Relaxed surfaces of WZnAl2 (I4/mmm)

Miller indices refer to the conventional cell with roughly a = 3.7 Å, c = 8.3 Å. A slab's termination, or an adsorbate's site, needn't be the most stable one. Unless it was free, the lattice is the bulk crystal's, which may come from another functional.

A (112) slab with H added as an adsorbate (Al8HW4Zn4), relaxed in RPBE with the first 8 atoms held:
17
Lattice="4.9714 0 0 0 5.3986 0 0 0 21.5403" pbc="T T F"
Zn 0.085 2.699 5.832
Al 2.511 1.297 6.119
Al 2.511 4.102 6.119
W 4.967 0 6.276
W 3.506 2.699 8.322
Zn 3.459 0 8.44
Al 1.001 1.354 8.37
Al 1.001 4.045 8.37
Zn 2.111 2.699 10.595
W 2.028 0 10.729
Al 4.544 1.335 10.671
Al 4.544 4.064 10.671
W 0.651 2.699 12.805
Al 3.094 1.402 12.921
Al 3.094 3.996 12.921
Zn 0.527 0 13.292
H 0.712 2.699 14.552

A (112) slab with H added as an adsorbate (Al8HW4Zn4), relaxed in RPBE with the first 8 atoms held:
17
Lattice="4.9714 0 0 0 5.3986 0 0 0 21.5403" pbc="T T F"
Zn 0.085 2.699 5.832
Al 2.511 1.297 6.119
Al 2.511 4.102 6.119
W 4.967 0 6.276
W 3.506 2.699 8.322
Zn 3.459 0 8.44
Al 1.001 1.354 8.37
Al 1.001 4.045 8.37
Al 4.507 1.336 10.644
Zn 2.081 2.696 10.579
Al 4.555 4.049 10.65
W 2.02 0.002 10.761
W 0.649 2.735 12.772
Al 3.101 3.987 12.878
Al 3.079 1.403 12.962
Zn 0.459 0.057 13.214
H 1.407 3.708 14.098
